Relaxed structures: Fm-3m Ar(111) on Imma SiB3(110)

8 cells of Ar(111) on 2 of SiB3(110), with [1-21] along [001]; the film is strained by +2.9% and −2.2% in the plane and −0.1% along its normal. The learned potential PET-MAD placed the film on the substrate, for up to three pairs of terminations. DFT then relaxed up to 6 Å on each side of the interface, with the rest of the substrate held and the rest of the film rigid, and the same atoms of each slab alone.

The interface (Ar56B168Si56), relaxed in r2SCAN+rVV10:
280
Lattice="6.1996 0 0 0 15.0688 0 0 0 60.48" pbc="T T F"
B 3.101 1.928 7.59
B 0.001 9.463 7.59
B 2.316 0.528 7.824
B 3.935 0.555 7.818
B 0.835 8.089 7.818
B 5.415 8.062 7.824
Si 0.012 3.077 8.156
Si 3.112 10.611 8.156
B 4.574 2.044 8.422
B 1.474 9.578 8.422
B 1.642 1.995 8.454
B 4.741 9.529 8.454
B 0.041 7.028 8.94
B 3.14 14.563 8.94
B 3.12 2.974 8.963
Si 2.719 4.936 9.035
B 0.021 10.509 8.963
Si 5.818 12.47 9.035
Si 0.414 5.079 9.125
Si 3.514 12.613 9.125
B 1.708 0.424 9.436
B 4.592 0.47 9.404
B 1.492 8.004 9.404
B 4.807 7.958 9.436
Si 3.153 7.031 9.878
Si 0.053 14.565 9.878
B 2.152 1.993 10.184
B 4.097 2.023 10.156
B 5.251 9.528 10.184
B 0.997 9.558 10.156
B 3.149 0.516 10.467
B 0.049 8.051 10.467
B 0.035 4.181 10.935
B 3.135 11.715 10.935
B 5.246 2.708 11.242
B 2.147 10.243 11.242
B 0.981 2.669 11.268
B 4.081 10.204 11.268
Si 3.107 5.145 11.453
Si 0.007 12.679 11.453
B 1.422 4.216 12.011
B 4.816 4.279 11.955
B 1.716 11.814 11.955
B 4.522 11.75 12.011
Si 0.409 7.19 12.305
Si 3.509 14.724 12.305
B 6.187 1.797 12.477
B 0.021 5.193 12.458
B 3.087 9.331 12.477
B 3.121 12.727 12.458
Si 2.724 7.328 12.585
Si 5.824 14.863 12.585
B 4.781 2.771 12.948
B 1.681 10.306 12.948
B 1.388 2.717 12.984
B 4.488 10.252 12.984
Si 3.084 1.88 13.542
Si 6.184 9.415 13.542
B 0.963 4.289 13.695
B 5.237 4.322 13.673
B 4.062 11.823 13.695
B 2.137 11.857 13.673
B 6.184 2.831 14.021
B 3.084 10.366 14.021
B 3.084 6.473 14.388
B 6.184 14.008 14.388
B 2.137 4.982 14.736
B 4.062 5.015 14.714
B 0.963 12.55 14.714
B 5.237 12.517 14.736
Si 6.184 7.424 14.867
Si 3.084 14.958 14.867
B 4.488 6.587 15.425
B 1.388 14.121 15.425
B 1.681 6.533 15.461
B 4.781 14.067 15.461
Si 5.806 1.958 15.816
Si 2.706 9.492 15.816
B 3.084 7.5 15.93
B 6.184 15.034 15.93
B 3.116 4.119 15.955
B 0.016 11.654 15.955
Si 3.494 2.127 16.069
Si 0.394 9.661 16.069
B 4.519 5.086 16.424
B 1.419 12.621 16.424
B 1.712 5.032 16.46
B 4.812 12.566 16.46
Si 0.016 4.195 17.018
Si 3.116 11.73 17.018
B 4.062 6.637 17.149
B 0.963 14.171 17.149
B 2.137 6.604 17.171
B 5.237 14.138 17.171
B 3.116 5.146 17.497
B 0.016 12.68 17.497
B 3.116 1.254 17.864
B 0.016 8.788 17.864
B 0.963 7.297 18.212
B 5.237 7.33 18.19
B 4.062 14.831 18.212
B 2.137 14.865 18.19
Si 0.016 2.204 18.343
Si 3.116 9.739 18.343
B 4.519 1.313 18.937
B 1.712 1.367 18.901
B 1.419 8.848 18.937
B 4.812 8.902 18.901
Si 3.494 4.273 19.292
Si 0.394 11.807 19.292
B 3.116 2.28 19.406
B 6.184 6.434 19.431
B 0.016 9.815 19.406
B 3.084 13.968 19.431
Si 5.806 4.441 19.545
Si 2.706 11.976 19.545
B 1.388 7.347 19.936
B 4.781 7.401 19.9
B 1.681 14.935 19.9
B 4.488 14.881 19.936
Si 3.084 6.51 20.494
Si 6.184 14.044 20.494
B 2.137 1.417 20.625
B 4.062 1.384 20.647
B 0.963 8.919 20.647
B 5.237 8.952 20.625
B 6.184 7.461 20.973
B 3.084 14.995 20.973
B 6.184 3.568 21.34
B 3.084 11.103 21.34
B 0.963 2.111 21.666
B 5.237 2.077 21.688
B 2.137 9.612 21.688
B 4.062 9.645 21.666
Si 3.084 4.519 21.819
Si 6.184 12.053 21.819
B 4.781 3.628 22.413
B 1.388 3.682 22.377
B 1.681 11.162 22.413
B 4.488 11.217 22.377
Si 5.806 6.588 22.768
Si 2.706 14.122 22.768
B 0.016 1.214 22.907
B 6.184 4.595 22.882
B 3.116 8.749 22.907
B 3.084 12.13 22.882
Si 3.494 6.756 23.021
Si 0.394 14.291 23.021
B 4.812 2.127 23.412
B 1.419 2.182 23.376
B 1.712 9.662 23.412
B 4.519 9.716 23.376
Si 3.116 1.29 23.969
Si 0.016 8.825 23.969
B 0.963 3.732 24.101
B 5.237 3.699 24.123
B 2.137 11.233 24.123
B 4.062 11.267 24.101
B 0.016 2.241 24.449
B 3.116 9.776 24.449
B 3.116 5.883 24.816
B 0.016 13.418 24.816
B 2.137 4.425 25.142
B 5.237 11.96 25.142
B 4.062 4.392 25.164
B 0.963 11.926 25.164
Si 0.016 6.834 25.295
Si 3.116 14.368 25.295
B 4.512 5.945 25.899
B 1.712 5.997 25.853
B 1.412 13.48 25.899
B 4.812 13.531 25.853
Si 0.346 1.397 26.258
Si 3.445 8.932 26.261
B 3.076 3.525 26.385
B 3.105 6.927 26.371
B 6.176 11.059 26.387
B 0.005 14.463 26.37
Si 2.663 1.536 26.533
Si 5.764 9.072 26.535
B 1.666 4.496 26.83
B 4.766 12.03 26.834
B 4.483 4.437 26.905
B 1.382 11.972 26.907
Si 6.196 3.583 27.439
Si 3.097 11.121 27.446
B 2.111 6.043 27.57
B 4.04 6.008 27.606
B 0.94 13.544 27.606
B 5.211 13.578 27.57
B 3.049 4.544 27.924
B 6.149 12.082 27.928
B 3.047 0.646 28.342
B 6.148 8.179 28.344
B 0.918 6.719 28.628
B 4.016 14.254 28.627
B 5.218 6.691 28.671
B 2.118 14.226 28.67
Si 6.146 1.702 28.985
Si 3.047 9.237 28.981
B 1.613 0.706 29.428
B 4.496 0.744 29.362
B 4.713 8.239 29.428
B 1.398 8.278 29.364
Si 2.653 3.606 29.727
Si 5.748 11.14 29.735
B 3.073 1.669 29.863
Si 0.334 3.74 29.922
B 6.187 5.729 29.862
B 6.173 9.203 29.863
Si 3.429 11.272 29.94
B 3.087 13.264 29.861
B 1.458 6.725 30.336
B 4.558 14.26 30.334
B 4.757 6.681 30.406
B 1.657 14.217 30.404
Si 3.105 5.652 30.55
Si 0.007 13.189 30.551
B 2.299 0.629 31.021
B 3.89 0.65 30.994
B 0.79 8.182 30.994
B 5.4 8.16 31.019
B 3.119 14.34 31.248
B 0.02 6.803 31.253
Ar 3.176 8.761 33.689
Ar 0.155 3.203 33.773
Ar 3.256 5.136 33.888
Ar 3.182 12.471 33.944
Ar 0.067 10.639 33.996
Ar 0.076 14.416 33.952
Ar 3.27 1.423 34.567
Ar 0.163 6.874 34.653
Ar 2.472 10.398 36.989
Ar 5.563 4.649 37.237
Ar 5.585 12.339 37.203
Ar 2.5 14.161 37.226
Ar 5.629 0.981 37.254
Ar 2.556 6.681 37.261
Ar 5.582 8.658 37.439
Ar 2.447 2.961 37.461
Ar 1.542 1.025 40.292
Ar 4.642 2.908 40.292
Ar 1.542 4.792 40.292
Ar 4.642 6.676 40.292
Ar 1.542 8.559 40.292
Ar 4.642 10.443 40.292
Ar 1.542 12.326 40.292
Ar 4.642 14.21 40.292
Ar 3.609 1.025 43.279
Ar 0.509 2.908 43.279
Ar 3.609 4.792 43.279
Ar 0.509 6.676 43.279
Ar 3.609 8.559 43.279
Ar 0.509 10.443 43.279
Ar 3.609 12.326 43.279
Ar 0.509 14.21 43.279
Ar 5.676 1.025 46.265
Ar 2.576 2.908 46.265
Ar 5.676 4.792 46.265
Ar 2.576 6.676 46.265
Ar 5.676 8.559 46.265
Ar 2.576 10.443 46.265
Ar 5.676 12.326 46.265
Ar 2.576 14.21 46.265
Ar 1.589 0.987 49.405
Ar 4.689 2.87 49.405
Ar 1.589 4.754 49.405
Ar 4.689 6.638 49.405
Ar 1.589 8.521 49.405
Ar 4.689 10.405 49.405
Ar 1.589 12.288 49.405
Ar 4.689 14.172 49.405
Ar 3.664 0.99 52.491
Ar 0.564 2.873 52.491
Ar 3.664 4.757 52.491
Ar 0.564 6.64 52.491
Ar 3.664 8.524 52.491
Ar 0.564 10.408 52.491
Ar 3.664 12.291 52.491
Ar 0.564 14.175 52.491

The strained slab of Fm-3m Ar(111) alone (Ar56), relaxed in r2SCAN+rVV10:
56
Lattice="6.1996 0 0 0 15.0688 0 0 0 32" pbc="T T F"
Ar 5.498 1.172 6.568
Ar 2.397 3.059 6.579
Ar 5.496 4.939 6.573
Ar 2.393 6.824 6.591
Ar 5.494 8.71 6.577
Ar 2.389 10.599 6.574
Ar 5.487 12.48 6.576
Ar 2.4 14.363 6.587
Ar 5.478 1.143 10.118
Ar 2.395 3.037 10.117
Ar 5.491 4.923 10.123
Ar 2.368 6.793 10.13
Ar 5.468 8.689 10.118
Ar 2.373 10.573 10.133
Ar 5.483 12.446 10.127
Ar 2.376 14.331 10.121
Ar 1.608 1.177 13.233
Ar 4.708 3.061 13.233
Ar 1.608 4.945 13.233
Ar 4.708 6.828 13.233
Ar 1.608 8.712 13.233
Ar 4.708 10.595 13.233
Ar 1.608 12.479 13.233
Ar 4.708 14.363 13.233
Ar 3.675 1.177 16.22
Ar 0.575 3.061 16.22
Ar 3.675 4.945 16.22
Ar 0.575 6.828 16.22
Ar 3.675 8.712 16.22
Ar 0.575 10.595 16.22
Ar 3.675 12.479 16.22
Ar 0.575 14.363 16.22
Ar 5.741 1.177 19.206
Ar 2.641 3.061 19.206
Ar 5.741 4.945 19.206
Ar 2.641 6.828 19.206
Ar 5.741 8.712 19.206
Ar 2.641 10.595 19.206
Ar 5.741 12.479 19.206
Ar 2.641 14.363 19.206
Ar 1.654 1.139 22.346
Ar 4.754 3.023 22.346
Ar 1.654 4.906 22.346
Ar 4.754 6.79 22.346
Ar 1.654 8.674 22.346
Ar 4.754 10.557 22.346
Ar 1.654 12.441 22.346
Ar 4.754 14.324 22.346
Ar 3.729 1.142 25.432
Ar 0.63 3.026 25.432
Ar 3.729 4.909 25.432
Ar 0.63 6.793 25.432
Ar 3.729 8.676 25.432
Ar 0.63 10.56 25.432
Ar 3.729 12.444 25.432
Ar 0.63 14.327 25.432
